Relaxed structures: Pnma TaVO5(101) on P63/mmc WSe2(0001)

1 cell of TaVO5(101) on 8 of WSe2(0001), with [010] along [1-100]; the film is strained by +3.2% and −4.2% in the plane and +0.3% along its normal. The learned potential PET-MAD placed the film on the substrate, for up to three pairs of terminations. DFT then relaxed up to 6 Å on each side of the interface, with the rest of the substrate held and the rest of the film rigid, and the same atoms of each slab alone.

The strained slab of Pnma TaVO5(101) alone (60 O, 12 Ta and 12 V atoms), relaxed in r2SCAN+rVV10:
84
Lattice="0 5.7146 0 -13.1973 0 0 0 0 33.6" pbc="T T F"
O -5.115 0.641 7.215
O -12.911 1.891 7.373
O -10.522 0.756 8.599
V -5.566 0.658 8.714
O -7.401 0.685 8.773
V -12.242 1.609 8.785
O -4.962 2.146 9.447
O -11.951 3.019 9.508
O -4.995 4.883 9.464
Ta -9.048 0.657 9.644
O -0.239 0.682 9.893
Ta -3.847 3.516 10.331
O -2.576 4.923 10.52
O -2.579 2.107 10.592
O -9.136 4.845 10.699
O -9.124 2.09 10.803
Ta -1.49 0.643 11.223
Ta -9.316 3.525 12.099
O -11.175 3.587 12.137
O -4.517 3.555 12.055
O -0.328 2.056 12.202
O -0.44 4.879 12.214
O -7.308 3.475 12.264
V -12.838 3.492 12.698
O -2.395 0.708 13.174
V -5.879 3.514 13.154
O -9.376 2.092 13.531
O -9.264 4.975 13.516
O -5.753 2.099 14.043
O -5.857 4.931 14.044
O -12.733 3.453 14.4
V -9.247 0.671 14.451
V -2.335 0.684 14.872
O -7.79 0.687 15.345
O -1.565 4.987 15.41
O -3.925 0.633 15.463
Ta -5.859 0.664 15.53
O -1.689 2.128 15.479
O -10.443 0.646 15.676
Ta -0.38 3.52 16.192
O -12.483 2.09 16.789
O -5.876 2.091 16.794
O -12.48 4.947 16.792
O -5.89 4.946 16.789
Ta -11.385 0.664 17.392
O -1.324 3.528 17.905
O -10.082 2.06 18.096
O -7.841 3.543 18.123
Ta -5.905 3.52 18.055
O -3.973 3.509 18.244
O -10.193 4.918 18.172
V -9.431 3.5 18.71
V -2.516 3.515 19.135
O -12.228 0.732 19.182
O -6.013 2.092 19.549
O -5.9 4.975 19.534
O -2.39 2.099 20.062
O -2.494 4.931 20.063
V -5.88 0.672 20.431
O -9.385 3.46 20.41
V -12.125 0.626 20.883
O -4.448 0.717 21.318
O -11.393 4.911 21.32
O -11.349 1.989 21.404
O -7.244 0.615 21.529
O -0.578 0.622 21.525
Ta -2.439 0.658 21.468
Ta -10.293 3.505 22.347
O -2.639 2.047 22.824
O -2.65 5.024 22.846
O -9.237 4.979 23.025
O -9.2 2.071 23.057
Ta -7.941 0.651 23.236
O -11.599 3.49 23.627
Ta -2.763 3.521 23.921
O -6.83 2.014 24.143
O -6.872 5.009 24.183
O -12.917 1.131 24.565
O -4.41 3.525 24.782
V -12.745 2.714 24.9
V -6.244 3.506 24.875
O -1.324 3.48 25.003
O -12.081 2.866 26.354
O -6.601 3.457 26.398
